Relaxed crystal structures

TlNbOCl4 (C2), relaxed in r2SCAN+rVV10:
{"group": "C2", "cell": {"a": 12.04, "b": 3.981, "c": 7.342, "beta": 108.68}, "sites": [["Tl", "2a", 0, 0, 0], ["Nb", "2b", 0, 0.5524, 0.5], ["O", "2b", 0, -0.0051, 0.5], ["Cl", "4c", 0.1428, 0.4856, 0.3396], ["Cl", "4c", 0.1498, 0.4857, 0.8059]]}

TlTcO4Cl2 (I-4), relaxed in r2SCAN+rVV10:
{"group": "I-4", "cell": {"a": 5.471, "c": 12.327}, "sites": [["Tl", "2a", 0, 0, 0], ["Tc", "2b", 0, 0, 0.5], ["Cl", "4e", 0, 0, 0.1875], ["O", "8g", 0.3845, 0.2639, 0.0756]]}

TlTcO4Cl2 (Fmm2), relaxed in r2SCAN+rVV10:
{"group": "Fmm2", "cell": {"a": 7.282, "b": 13.074, "c": 7.248}, "sites": [["Tl", "4a", 0, 0, 0], ["Tc", "4a", 0, 0, 0.4997], ["O", "8c", 0, 0.1034, 0.3597], ["O", "8d", 0.1954, 0, 0.6389], ["Cl", "8c", 0, 0.1745, 0.9402]]}

TlInO2Cl2 (P2/c), relaxed in r2SCAN+rVV10:
{"group": "P2/c", "cell": {"a": 5.485, "b": 8.066, "c": 5.483, "beta": 97.17}, "sites": [["Tl", "2e", 0, 0.136, 0.25], ["In", "2f", 0.5, 0.8785, 0.25], ["O", "4g", 0.2606, 0.0466, 0.0096], ["Cl", "4g", 0.2541, 0.3525, 0.5207]]}

TlLuO2Cl2 (P21/m), relaxed in r2SCAN+rVV10:
{"group": "P2_1/m", "cell": {"a": 7.39, "b": 4.101, "c": 8.206, "beta": 90.39}, "sites": [["Tl", "2e", 0.1201, 0.25, 0.1402], ["Lu", "2e", 0.6222, 0.25, 0.1204], ["O", "2e", 0.1319, 0.75, 0.0413], ["O", "2e", 0.6187, 0.75, 0.0397], ["Cl", "2e", 0.3778, 0.25, 0.3544], ["Cl", "2e", 0.8693, 0.25, 0.3555]]}

Tl2CdO2Cl4 (C2/m), relaxed in r2SCAN+rVV10:
{"group": "C2/m", "cell": {"a": 13.413, "b": 3.666, "c": 8.49, "beta": 109.23}, "sites": [["Cd", "2a", 0, 0, 0], ["Tl", "4i", 0.3256, 0, 0.169], ["O", "4i", 0.1621, 0, 0.9842], ["Cl", "4i", 0.537, 0, 0.2392], ["Cl", "4i", 0.823, 0, 0.3857]]}

Tl2ZnO2Cl4 (C2/m), relaxed in r2SCAN+rVV10:
{"group": "C2/m", "cell": {"a": 12.479, "b": 3.629, "c": 8.471, "beta": 108.2}, "sites": [["Zn", "2a", 0, 0, 0], ["Tl", "4i", 0.3273, 0, 0.172], ["O", "4i", 0.1553, 0, 0.9832], ["Cl", "4i", 0.5493, 0, 0.2192], ["Cl", "4i", 0.8378, 0, 0.3955]]}

Tl2MgO2Cl4 (C2/m), relaxed in r2SCAN+rVV10:
{"group": "C2/m", "cell": {"a": 12.683, "b": 3.627, "c": 8.469, "beta": 108.49}, "sites": [["Mg", "2a", 0, 0, 0], ["Tl", "4i", 0.3261, 0, 0.17], ["O", "4i", 0.1562, 0, 0.9835], ["Cl", "4i", 0.5477, 0, 0.2196], ["Cl", "4i", 0.8367, 0, 0.3938]]}

TlIO4 (I41/a), relaxed in r2SCAN+rVV10:
{"group": "I4_1/a", "origin": 2, "cell": {"a": 5.838, "c": 12.48}, "sites": [["I", "4a", 0, 0.25, 0.125], ["Tl", "4b", 0, 0.25, 0.625], ["O", "16f", 0.1329, 0.0358, 0.2056]]}

Tl2CdO2Cl4 (P21/m), relaxed in r2SCAN+rVV10:
{"group": "P2_1/m", "cell": {"a": 13.545, "b": 3.695, "c": 8.523, "beta": 109.29}, "sites": [["Cd", "2e", 0.0919, 0.25, 0.912], ["Tl", "2e", 0.4125, 0.25, 0.0722], ["Tl", "2e", 0.2597, 0.75, 0.7332], ["O", "2e", 0.251, 0.25, 0.8899], ["O", "2e", 0.4203, 0.75, 0.9104], ["Cl", "2e", 0.1142, 0.75, 0.1355], ["Cl", "2e", 0.0539, 0.75, 0.6764], ["Cl", "2e", 0.412, 0.75, 0.289], ["Cl", "2e", 0.2628, 0.25, 0.5183]]}

Tl2CdO2Cl4 (Cm), relaxed in r2SCAN+rVV10:
{"group": "Cm", "cell": {"a": 12.93, "b": 3.725, "c": 8.531, "beta": 108.48}, "sites": [["Tl", "2a", 0, 0, 0], ["Tl", "2a", 0.3181, 0, 0.1702], ["Cd", "2a", 0.6751, 0, 0.811], ["O", "2a", 0.1577, 0, 0.9821], ["O", "2a", 0.8409, 0, 0.0201], ["Cl", "2a", 0.5385, 0, 0.2492], ["Cl", "2a", 0.4528, 0, 0.7611], ["Cl", "2a", 0.8208, 0, 0.3843], ["Cl", "2a", 0.1685, 0, 0.6095]]}
